Relaxed structures from a DFT study of the hcp Ru(0001) / CsCl-type ScAl(110) junction

They can include metastable forms and reference structures, such as a clean host or a free molecule. Learned potentials proposed many of the starting structures, and made any amorphous part.

The stack (20 Al, 50 Ru and 20 Sc atoms), relaxed in r2SCAN under constraints:
90
Lattice="4.7251 0 0 0 13.5013 0 0 0 34" pbc="T T F"
Ru 1.573 0 6.5
Ru 3.936 1.35 6.5
Ru 1.573 2.7 6.5
Ru 3.936 4.05 6.5
Ru 1.573 5.401 6.5
Ru 3.936 6.751 6.5
Ru 1.573 8.101 6.5
Ru 3.936 9.451 6.5
Ru 1.573 10.801 6.5
Ru 3.936 12.151 6.5
Ru 0.002 0 8.627
Ru 2.364 1.35 8.627
Ru 0.002 2.7 8.627
Ru 2.364 4.05 8.627
Ru 0.002 5.401 8.627
Ru 2.364 6.751 8.627
Ru 0.002 8.101 8.627
Ru 2.364 9.451 8.627
Ru 0.002 10.801 8.627
Ru 2.364 12.151 8.627
Ru 1.561 10.8 10.748
Ru 1.574 0.002 10.755
Ru 3.94 1.354 10.758
Ru 1.585 2.704 10.766
Ru 3.948 4.05 10.769
Ru 1.584 5.395 10.766
Ru 3.939 6.745 10.758
Ru 1.573 8.097 10.755
Ru 3.923 9.452 10.755
Ru 3.924 12.148 10.755
Ru 2.378 1.346 12.882
Ru 0.024 2.699 12.886
Ru 2.405 4.05 12.923
Ru 0.024 5.401 12.886
Ru 2.377 6.754 12.881
Ru 4.717 8.104 12.852
Ru 2.326 9.459 12.875
Ru 4.699 10.801 12.856
Ru 2.326 12.141 12.874
Ru 4.717 13.498 12.851
Ru 3.974 1.339 14.98
Ru 1.623 2.662 14.984
Ru 1.622 5.439 14.984
Ru 3.973 6.758 14.979
Ru 1.54 8.147 14.97
Ru 3.873 9.436 14.957
Ru 1.462 10.8 15.012
Ru 3.873 12.163 14.956
Ru 1.542 13.453 14.968
Ru 4.065 4.048 15.051
Al 0.269 2.38 17.107
Al 0.271 5.729 17.107
Al 0.421 9.108 17.097
Al 0.419 12.503 17.097
Sc 2.697 0.703 17.247
Sc 2.567 4.055 17.213
Sc 2.701 7.407 17.248
Sc 2.851 10.804 17.234
Sc 0.333 0.687 19.605
Sc 0.308 4.054 19.611
Sc 0.334 7.422 19.605
Sc 0.36 10.805 19.601
Al 2.687 2.382 19.686
Al 2.687 5.727 19.686
Al 2.703 9.117 19.681
Al 2.703 12.493 19.681
Sc 2.714 0.68 22.047
Al 0.35 2.366 22.011
Al 0.35 5.743 22.011
Sc 2.714 7.429 22.047
Al 0.354 9.117 22.006
Sc 2.718 10.805 22.047
Al 0.354 12.493 22.006
Sc 2.709 4.054 22.053
Sc 0.35 0.679 24.423
Al 2.713 2.367 24.423
Sc 0.35 4.054 24.423
Al 2.713 5.742 24.423
Sc 0.35 7.43 24.423
Al 2.713 9.117 24.423
Sc 0.35 10.805 24.423
Al 2.713 12.493 24.423
Sc 2.713 0.679 26.803
Al 0.35 2.367 26.803
Sc 2.713 4.054 26.803
Al 0.35 5.742 26.803
Sc 2.713 7.43 26.803
Al 0.35 9.117 26.803
Sc 2.713 10.805 26.803
Al 0.35 12.493 26.803

The stack (20 Al, 50 Ru and 20 Sc atoms), relaxed in r2SCAN under constraints:
90
Lattice="4.7251 0 0 0 13.5013 0 0 0 34" pbc="T T F"
Ru 1.573 0 6.5
Ru 3.936 1.35 6.5
Ru 1.573 2.7 6.5
Ru 3.936 4.05 6.5
Ru 1.573 5.401 6.5
Ru 3.936 6.751 6.5
Ru 1.573 8.101 6.5
Ru 3.936 9.451 6.5
Ru 1.573 10.801 6.5
Ru 3.936 12.151 6.5
Ru 0.002 0 8.627
Ru 2.364 1.35 8.627
Ru 0.002 2.7 8.627
Ru 2.364 4.05 8.627
Ru 0.002 5.401 8.627
Ru 2.364 6.751 8.627
Ru 0.002 8.101 8.627
Ru 2.364 9.451 8.627
Ru 0.002 10.801 8.627
Ru 2.364 12.151 8.627
Ru 1.562 5.399 10.749
Ru 3.935 1.347 10.755
Ru 1.568 2.699 10.753
Ru 3.921 4.051 10.756
Ru 3.927 6.748 10.754
Ru 1.578 8.105 10.757
Ru 3.943 9.456 10.761
Ru 1.586 10.802 10.768
Ru 3.948 12.147 10.768
Ru 1.582 13.495 10.764
Ru 0.018 0.002 12.875
Ru 2.364 1.357 12.869
Ru 4.708 2.703 12.852
Ru 2.318 4.055 12.883
Ru 4.699 5.399 12.855
Ru 2.337 6.739 12.866
Ru 0.001 8.097 12.855
Ru 2.39 9.449 12.897
Ru 0.029 10.801 12.895
Ru 2.404 12.15 12.92
Ru 1.608 0.05 14.974
Ru 3.94 1.351 14.963
Ru 1.513 2.737 14.982
Ru 3.863 4.04 14.963
Ru 1.468 5.386 15.007
Ru 3.889 6.762 14.951
Ru 1.567 8.046 14.963
Ru 4.008 9.436 15.003
Ru 1.632 10.78 14.993
Ru 4.058 12.155 15.044
Al 0.301 0.488 17.1
Al 0.442 3.875 17.102
Al 0.385 7.267 17.094
Al 0.25 10.641 17.116
Sc 2.838 5.568 17.238
Sc 2.645 8.968 17.235
Sc 2.576 12.31 17.217
Sc 2.754 2.174 17.252
Sc 0.341 2.185 19.604
Sc 0.355 5.571 19.603
Sc 0.322 8.951 19.607
Sc 0.307 12.315 19.612
Al 2.688 0.489 19.687
Al 2.703 3.881 19.682
Al 2.697 7.261 19.68
Al 2.683 10.64 19.685
Al 0.345 0.505 22.01
Sc 2.71 2.191 22.047
Al 0.348 3.88 22.007
Sc 2.712 5.569 22.047
Al 0.347 7.256 22.008
Sc 2.706 8.944 22.048
Al 0.344 10.629 22.012
Sc 2.703 12.317 22.053
Al 2.708 0.504 24.424
Sc 0.345 2.192 24.424
Al 2.708 3.88 24.424
Sc 0.345 5.567 24.424
Al 2.708 7.255 24.424
Sc 0.345 8.943 24.424
Al 2.708 10.63 24.424
Sc 0.345 12.318 24.424
Al 0.345 0.504 26.804
Sc 2.708 2.192 26.804
Al 0.345 3.88 26.804
Sc 2.708 5.567 26.804
Al 0.345 7.255 26.804
Sc 2.708 8.943 26.804
Al 0.345 10.63 26.804
Sc 2.708 12.318 26.804

The stack (20 Al, 50 Ru and 20 Sc atoms), relaxed in r2SCAN under constraints:
90
Lattice="4.7251 0 0 0 13.5013 0 0 0 34" pbc="T T F"
Ru 1.573 0 6.5
Ru 3.936 1.35 6.5
Ru 1.573 2.7 6.5
Ru 3.936 4.05 6.5
Ru 1.573 5.401 6.5
Ru 3.936 6.751 6.5
Ru 1.573 8.101 6.5
Ru 3.936 9.451 6.5
Ru 1.573 10.801 6.5
Ru 3.936 12.151 6.5
Ru 0.002 0 8.627
Ru 2.364 1.35 8.627
Ru 0.002 2.7 8.627
Ru 2.364 4.05 8.627
Ru 0.002 5.401 8.627
Ru 2.364 6.751 8.627
Ru 0.002 8.101 8.627
Ru 2.364 9.451 8.627
Ru 0.002 10.801 8.627
Ru 2.364 12.151 8.627
Ru 1.586 -0.001 10.769
Ru 3.946 1.344 10.766
Ru 1.58 2.693 10.761
Ru 3.931 4.049 10.754
Ru 1.565 5.4 10.751
Ru 3.92 6.75 10.756
Ru 1.564 8.1 10.751
Ru 3.931 9.45 10.754
Ru 1.581 10.806 10.76
Ru 3.946 12.156 10.765
Ru 0.03 0 12.899
Ru 2.399 1.35 12.912
Ru 0.011 2.703 12.864
Ru 2.35 4.06 12.864
Ru 4.702 5.403 12.854
Ru 2.316 6.751 12.887
Ru 4.702 8.098 12.854
Ru 2.349 9.44 12.863
Ru 0.01 10.798 12.862
Ru 2.398 12.151 12.91
Ru 4.041 1.359 15.028
Ru 1.591 2.755 14.966
Ru 3.914 4.043 14.954
Ru 1.489 5.426 14.995
Ru 3.859 6.748 14.966
Ru 1.485 8.075 14.997
Ru 3.909 9.457 14.952
Ru 1.588 10.744 14.964
Ru 4.037 12.138 15.025
Ru 1.636 13.499 14.997
Al 0.341 3.348 17.095
Al 0.451 6.737 17.104
Al 0.346 10.127 17.094
Al 0.245 13.489 17.119
Sc 2.603 1.658 17.223
Sc 2.802 5.041 17.247
Sc 2.808 8.432 17.246
Sc 2.607 11.82 17.224
Sc 0.312 1.67 19.61
Sc 0.348 5.044 19.604
Sc 0.349 8.431 19.603
Sc 0.314 11.806 19.609
Al 2.692 3.35 19.684
Al 2.704 6.738 19.683
Al 2.693 10.124 19.683
Al 2.682 13.489 19.683
Al 0.345 3.362 22.009
Sc 2.71 5.049 22.047
Al 0.347 6.738 22.006
Sc 2.71 8.427 22.047
Al 0.345 10.114 22.009
Sc 2.704 11.802 22.05
Al 0.342 13.488 22.012
Sc 2.703 1.673 22.051
Sc 0.344 1.675 24.424
Al 2.706 3.363 24.424
Sc 0.344 5.05 24.424
Al 2.706 6.738 24.424
Sc 0.344 8.426 24.424
Al 2.706 10.113 24.424
Sc 0.344 11.801 24.424
Al 2.706 13.488 24.424
Sc 2.706 1.675 26.804
Al 0.344 3.363 26.804
Sc 2.706 5.05 26.804
Al 0.344 6.738 26.804
Sc 2.706 8.426 26.804
Al 0.344 10.113 26.804
Sc 2.706 11.801 26.804
Al 0.344 13.488 26.804

The stack (20 Al, 49 Ru and 20 Sc atoms), relaxed in r2SCAN under constraints:
89
Lattice="4.7251 0 0 0 13.5013 0 0 0 34" pbc="T T F"
Ru 1.573 0 6.5
Ru 3.936 1.35 6.5
Ru 1.573 2.7 6.5
Ru 3.936 4.05 6.5
Ru 1.573 5.401 6.5
Ru 3.936 6.751 6.5
Ru 1.573 8.101 6.5
Ru 3.936 9.451 6.5
Ru 1.573 10.801 6.5
Ru 3.936 12.151 6.5
Ru 0.002 0 8.627
Ru 2.364 1.35 8.627
Ru 0.002 2.7 8.627
Ru 2.364 4.05 8.627
Ru 0.002 5.401 8.627
Ru 2.364 6.751 8.627
Ru 0.002 8.101 8.627
Ru 2.364 9.451 8.627
Ru 0.002 10.801 8.627
Ru 2.364 12.151 8.627
Ru 3.937 1.34 10.742
Ru 1.57 2.698 10.726
Ru 3.935 4.05 10.737
Ru 1.571 5.401 10.727
Ru 3.937 6.759 10.742
Ru 1.571 8.105 10.765
Ru 3.935 9.455 10.769
Ru 1.571 10.8 10.773
Ru 3.934 12.145 10.77
Ru 1.57 13.495 10.764
Ru 4.702 2.737 12.829
Ru 2.392 4.051 12.813
Ru 4.702 5.363 12.83
Ru 0.015 0.002 12.888
Ru 2.347 1.365 12.858
Ru 2.349 6.736 12.858
Ru 0.015 8.099 12.889
Ru 2.364 9.451 12.91
Ru 0.012 10.801 12.946
Ru 2.363 12.151 12.91
Ru 3.882 1.445 14.918
Ru 1.558 2.769 14.908
Ru 1.559 5.329 14.908
Ru 3.884 6.657 14.918
Ru 1.589 0.062 15.006
Ru 1.59 8.035 15.009
Ru 3.918 9.377 15.013
Ru 3.917 12.227 15.013
Ru 1.659 10.8 15.078
Sc 4.084 4.051 15.902
Al 2.368 1.998 17.089
Al 2.366 6.106 17.088
Al 2.367 9.187 17.143
Al 2.368 12.421 17.143
Sc 4.717 0.544 17.199
Sc 4.715 7.562 17.2
Sc 4.664 10.804 17.182
Sc 2.092 4.052 19.283
Al 4.462 2.414 19.43
Al 4.461 5.691 19.429
Sc 2.132 0.661 19.601
Sc 2.132 7.443 19.601
Al 4.487 9.154 19.629
Sc 2.129 10.803 19.599
Al 4.487 12.452 19.629
Sc 4.522 0.711 21.931
Al 2.161 2.433 21.89
Sc 4.528 4.052 21.854
Al 2.16 5.671 21.89
Sc 4.522 7.393 21.931
Al 2.156 9.113 21.959
Sc 4.52 10.803 21.989
Al 2.156 12.492 21.959
Sc 2.164 0.676 24.323
Al 4.527 2.364 24.323
Sc 2.164 4.052 24.323
Al 4.527 5.739 24.323
Sc 2.164 7.427 24.323
Al 4.527 9.115 24.323
Sc 2.164 10.802 24.323
Al 4.527 12.49 24.323
Sc 4.527 0.676 26.703
Al 2.164 2.364 26.703
Sc 4.527 4.052 26.703
Al 2.164 5.739 26.703
Sc 4.527 7.427 26.703
Al 2.164 9.115 26.703
Sc 4.527 10.802 26.703
Al 2.164 12.49 26.703

One of the parted halves (50 Ru atoms), relaxed in r2SCAN with the first 20 atoms held:
50
Lattice="4.7251 0 0 0 13.5013 0 0 0 34" pbc="T T F"
Ru 1.573 0 6.5
Ru 3.936 1.35 6.5
Ru 1.573 2.7 6.5
Ru 3.936 4.05 6.5
Ru 1.573 5.401 6.5
Ru 3.936 6.751 6.5
Ru 1.573 8.101 6.5
Ru 3.936 9.451 6.5
Ru 1.573 10.801 6.5
Ru 3.936 12.151 6.5
Ru 0.002 0 8.627
Ru 2.364 1.35 8.627
Ru 0.002 2.7 8.627
Ru 2.364 4.05 8.627
Ru 0.002 5.401 8.627
Ru 2.364 6.751 8.627
Ru 0.002 8.101 8.627
Ru 2.364 9.451 8.627
Ru 0.002 10.801 8.627
Ru 2.364 12.151 8.627
Ru 3.935 1.348 10.755
Ru 1.573 2.698 10.755
Ru 3.935 4.049 10.755
Ru 1.572 5.399 10.755
Ru 3.935 6.749 10.755
Ru 1.572 8.099 10.755
Ru 3.935 9.449 10.755
Ru 1.572 10.799 10.754
Ru 3.935 12.149 10.754
Ru 1.572 13.5 10.754
Ru 0.001 0 12.9
Ru 2.364 1.35 12.899
Ru 0.001 2.7 12.9
Ru 2.364 4.05 12.899
Ru 0.001 5.4 12.899
Ru 2.363 6.75 12.9
Ru 0.001 8.1 12.899
Ru 2.364 9.451 12.899
Ru 0.001 10.801 12.9
Ru 2.364 12.151 12.899
Ru 3.933 1.35 14.944
Ru 1.569 2.699 14.944
Ru 3.933 4.05 14.943
Ru 1.57 5.399 14.944
Ru 3.933 6.749 14.943
Ru 1.57 8.1 14.944
Ru 3.933 9.449 14.943
Ru 1.57 10.8 14.944
Ru 3.932 12.15 14.943
Ru 1.57 13.499 14.944

One of the parted halves (20 Al and 20 Sc atoms), relaxed in r2SCAN with the first 16 atoms held:
40
Lattice="4.7251 0 0 0 13.5013 0 0 0 34" pbc="T T F"
Sc 0.35 0.679 24.423
Al 2.713 2.367 24.423
Sc 0.35 4.054 24.423
Al 2.713 5.742 24.423
Sc 0.35 7.43 24.423
Al 2.713 9.117 24.423
Sc 0.35 10.805 24.423
Al 2.713 12.493 24.423
Sc 2.713 0.679 26.803
Al 0.35 2.367 26.803
Sc 2.713 4.054 26.803
Al 0.35 5.742 26.803
Sc 2.713 7.43 26.803
Al 0.35 9.117 26.803
Sc 2.713 10.805 26.803
Al 0.35 12.493 26.803
Sc 2.474 0.679 17.084
Sc 2.475 4.054 17.084
Sc 2.475 7.43 17.084
Sc 2.473 10.805 17.083
Al 0.077 2.366 17.36
Al 0.077 5.742 17.36
Al 0.077 9.117 17.36
Al 0.076 12.492 17.36
Al 2.759 2.366 19.486
Al 2.76 5.742 19.486
Al 2.759 9.117 19.486
Al 2.759 12.492 19.485
Sc 0.379 0.678 19.747
Sc 0.38 4.054 19.747
Sc 0.38 7.429 19.747
Sc 0.379 10.804 19.747
Sc 2.707 0.679 21.984
Sc 2.707 4.054 21.984
Sc 2.707 7.43 21.984
Sc 2.707 10.805 21.984
Al 0.345 2.366 22.1
Al 0.345 5.742 22.1
Al 0.345 9.117 22.1
Al 0.345 12.493 22.1
